Relaxed structures: Pm-3m PrHg(110) on Pm-3m PrCd(110)

1 cell of PrHg(110) on 1 of PrCd(110), with [001] along [001]; the film is strained by +0.6% and +0.6% in the plane and −0.5% along its normal. The learned potential PET-MAD placed the film on the substrate, for up to three pairs of terminations. DFT then relaxed up to 6 Å on each side of the interface, with the rest of the substrate held and the rest of the film rigid, and the same atoms of each slab alone.

The interface (5 Cd, 5 Hg and 10 Pr atoms), relaxed in r2SCAN+rVV10:
20
Lattice="3.8496 0 0 0 5.4442 0 0 0 38.4" pbc="T T F"
Pr 0 5.443 6.665
Cd 1.928 2.724 6.923
Cd 1.931 0.003 9.335
Pr 3.846 2.72 9.615
Pr 0 0 12.31
Cd 1.925 2.722 12.31
Cd 1.922 0.039 15.12
Pr 3.846 2.763 15.069
Cd 1.922 2.87 17.744
Pr 3.847 0.142 17.866
Hg 1.92 0.217 20.542
Pr 3.845 2.942 20.593
Pr 3.843 0.271 23.265
Hg 1.92 3.002 23.308
Hg 1.919 0.271 25.988
Pr 3.844 2.994 25.988
Pr 3.846 0.269 28.694
Hg 1.925 2.995 28.899
Hg 1.916 0.255 31.41
Pr 3.84 2.977 31.557

The slab of Pm-3m PrCd(110) alone (5 Cd and 5 Pr atoms), relaxed in r2SCAN+rVV10:
10
Lattice="3.8496 0 0 0 5.4442 0 0 0 25.6" pbc="T T F"
Pr 0 5.443 7.161
Cd 1.928 2.724 7.418
Cd 1.931 0.003 9.831
Pr 3.846 2.72 10.11
Pr 0 0 12.805
Cd 1.925 2.722 12.805
Cd 1.925 5.437 15.516
Pr 0 2.717 15.564
Pr 0.001 5.442 18.148
Cd 1.925 2.72 18.229

The strained slab of Pm-3m PrHg(110) alone (5 Hg and 5 Pr atoms), relaxed in r2SCAN+rVV10:
10
Lattice="3.8496 0 0 0 5.4442 0 0 0 25.6" pbc="T T F"
Hg 1.917 0.295 7.517
Pr 3.842 3.016 7.481
Hg 1.918 3.017 10.036
Pr 3.843 0.296 10.114
Hg 1.917 0.3 12.793
Pr 3.841 3.022 12.793
Pr 3.844 0.297 15.499
Hg 1.923 3.023 15.704
Hg 1.914 0.284 18.215
Pr 3.838 3.005 18.362
